Relaxed surfaces of VAl2Ge (I4/mmm)

Miller indices refer to the conventional cell with roughly a = 3.7 Å, c = 8.4 Å. A slab's termination, or an adsorbate's site, needn't be the most stable one. Unless it was free, the lattice is the bulk crystal's, which may come from another functional.

A (112) slab (20 Al, 10 Ge and 10 V atoms), relaxed in r2SCAN:
40
Lattice="7.2075 0 0 -0.5096 7.3258 0 0 0 23.5361" pbc="T T F"
Ge 3.844 0.667 7.01
Ge -0.014 4.33 7.01
Al 6.416 1.445 7.193
Al 4.46 3.305 7.199
Al 2.557 5.108 7.193
Al 0.602 6.968 7.199
V 1.863 2.425 7.491
V 5.212 6.088 7.491
Al 2.055 0.659 9.5
Al 0.094 2.508 9.489
Ge 2.792 3.468 9.511
Al 5.404 4.322 9.5
Al 3.443 6.171 9.489
Ge 6.141 7.131 9.511
V 4.672 1.582 9.605
V 0.814 5.245 9.605
V 0.298 0.742 11.768
Al 2.932 1.659 11.769
Ge 5.576 2.573 11.768
Al 1.013 3.488 11.767
V 3.647 4.405 11.768
Al 6.281 5.322 11.769
Ge 1.718 6.236 11.768
Al 4.362 7.15 11.767
V 6.48 3.565 13.931
V 2.621 7.227 13.931
Al 5.748 0.824 14.036
Ge 1.153 1.678 14.025
Al 3.851 2.639 14.047
Al 1.89 4.487 14.036
Ge 4.502 5.341 14.025
Al -0.008 6.302 14.047
V 2.082 2.722 16.045
V 5.431 6.385 16.045
Al 1.388 0.039 16.343
Al 6.692 1.841 16.337
Al 4.737 3.702 16.343
Al 2.834 5.504 16.337
Ge 3.959 0.817 16.526
Ge 0.101 4.48 16.526

A (111) slab (36 Al, 18 Ge and 18 V atoms), relaxed in r2SCAN with the first 32 atoms held:
72
Lattice="9.1576 0 0 -2.9875 10.2125 0 0 0 25.3257" pbc="T T F"
Ge 6.819 2.395 10.447
V 6.073 4.948 10.447
Ge 5.326 7.501 10.447
V 4.579 10.054 10.447
Al 0.32 1.836 11.08
Al -0.417 4.39 11.08
Al -1.174 6.942 11.08
Al -1.911 9.496 11.08
V 2.988 1.278 11.713
Ge 2.241 3.831 11.713
V 1.494 6.384 11.713
Ge 0.747 8.937 11.713
Al 5.655 0.72 12.346
Al 4.898 3.272 12.347
Al 4.162 5.826 12.346
Al 3.405 8.379 12.347
Ge 8.313 0.161 12.98
V 7.566 2.714 12.98
Ge 6.819 5.267 12.98
V 6.073 7.82 12.98
Al 1.077 2.156 13.613
Al 0.32 4.709 13.613
Al -0.417 7.262 13.613
Al -1.174 9.815 13.613
Ge 3.734 1.597 14.246
V 2.988 4.15 14.246
Ge 2.241 6.704 14.246
V 1.494 9.257 14.246
Al 6.392 1.039 14.88
Al 5.655 3.592 14.879
Al 4.898 6.145 14.88
Al 4.162 8.698 14.879
Al 4.27 0.265 7.287
Al 3.508 2.826 7.295
Al 2.776 5.371 7.287
Al 2.015 7.932 7.295
Ge 5.56 4.815 7.692
Ge 4.066 9.921 7.692
V 6.094 2.198 8.117
V 4.6 7.305 8.117
Al -0.437 1.63 8.474
Al -1.161 4.137 8.496
Al -1.93 6.736 8.474
Al -2.654 9.243 8.496
Ge 2.173 1.025 8.849
Ge 0.679 6.132 8.849
V 1.539 3.612 9.315
V 0.046 8.718 9.315
Al 4.915 0.45 9.817
Al 4.162 3.015 9.817
Al 3.421 5.556 9.817
Al 2.669 8.121 9.817
V 9.034 0.406 15.379
Ge 8.254 2.947 15.44
V 7.54 5.512 15.379
Ge 6.76 8.054 15.44
Al 1.821 2.382 16.299
Al 1.066 4.963 16.281
Al 0.327 7.489 16.299
Al -0.427 10.069 16.281
V 4.461 1.813 16.545
V 2.967 6.919 16.545
Ge 3.601 4.323 16.999
Ge 2.107 9.43 16.999
Al 7.024 1.231 17.458
Al 6.294 3.735 17.463
Al 5.531 6.337 17.458
Al 4.8 8.842 17.463
V -0.293 3.154 17.786
V -1.787 8.261 17.786
Ge 0.333 0.557 18.189
Ge -1.161 5.663 18.189

A (213) slab (32 Al, 16 Ge and 16 V atoms), relaxed in r2SCAN with the first 22 atoms held:
64
Lattice="8.3196 0 0 -1.505 9.8028 0 0 0 26.1789" pbc="T T F"
Al 0.12 0.417 11.277
Al -0.633 5.319 11.277
Ge 1.005 3.092 11.637
Ge 0.253 7.994 11.637
Al 2.644 0.866 11.997
Al 1.891 5.767 11.997
V 3.526 3.534 12.363
V 2.774 8.435 12.363
Al 5.161 1.301 12.729
Al 4.409 6.202 12.729
Ge 6.047 3.976 13.089
Ge 5.294 8.877 13.089
Al 7.685 1.75 13.449
Al 6.932 6.651 13.449
V 0.248 4.418 13.816
V -0.505 9.319 13.816
Al 1.883 2.184 14.182
Al 1.13 7.086 14.182
Ge 2.769 4.859 14.542
Ge 2.016 9.761 14.542
Al 4.407 2.633 14.902
Al 3.654 7.534 14.902
Ge 2.089 5.533 7.361
Al 3.437 3.194 7.704
Al 2.795 8.095 7.673
V 5.206 1.096 8.238
Al 6.039 3.706 8.328
V 4.468 6.007 8.333
Al 5.29 8.591 8.339
Ge 7.765 1.609 8.479
Ge 6.984 6.508 8.568
Al 0.305 4.144 8.86
Al -0.527 9.007 9.056
V 1.803 1.913 9.637
V 1.073 6.797 9.603
Al 1.901 9.486 9.706
Al 2.691 4.565 9.853
Ge 4.327 2.351 10.204
Ge 3.592 7.313 10.215
Al 5.971 0.059 10.553
Al 5.232 4.938 10.576
V 6.812 2.695 11.022
V 6.078 7.607 11.034
V 5.264 5.246 15.145
V 6.034 0.355 15.157
Al 6.875 2.992 15.626
Al 6.109 7.915 15.603
Ge 0.2 0.699 15.975
Ge -0.57 5.54 15.964
Al 0.331 8.288 16.325
V 2.724 1.137 16.542
Al 1.121 3.367 16.472
V 1.949 6.056 16.576
Al 3.549 3.846 17.123
Al 2.717 8.709 17.319
Ge 4.357 6.345 17.611
Ge 5.081 1.441 17.7
Al 6.052 4.262 17.84
V 6.873 6.847 17.846
V 7.641 1.954 17.941
Al 5.302 9.147 17.851
Al 0.227 4.758 18.506
Al -0.415 9.66 18.475
Ge 0.933 7.32 18.818

A (110) slab (16 Al, 8 Ge and 8 V atoms), relaxed in r2SCAN with the first 16 atoms held:
32
Lattice="4.9588 0 0 0.7407 8.9853 0 0 0 23.8655" pbc="T T F"
Al 3.826 2.122 9.938
Al 5.245 4.376 9.941
Al 1.717 6.615 9.938
Al 3.136 8.868 9.941
Ge 1.317 2.085 11.269
V 2.742 4.332 11.269
Ge 4.166 6.578 11.269
V 5.591 8.824 11.269
Al 3.766 2.049 12.599
Al 5.197 4.288 12.597
Al 1.657 6.541 12.599
Al 3.088 8.781 12.597
V 1.263 2.005 13.927
Ge 2.687 4.251 13.927
V 4.112 6.498 13.927
Ge 5.537 8.744 13.927
Al 3.815 2.124 7.273
Al 5.248 4.366 7.281
Al 1.706 6.616 7.273
Al 3.139 8.858 7.281
Ge 2.77 4.375 8.447
Ge 5.62 8.868 8.447
V 1.35 2.141 8.761
V 4.2 6.634 8.761
Al 3.756 2.048 15.376
Al 5.191 4.286 15.369
Al 1.647 6.541 15.376
Al 3.082 8.779 15.369
V 2.722 4.313 16.365
V 5.572 8.806 16.365
Ge 1.288 2.065 16.695
Ge 4.138 6.558 16.695
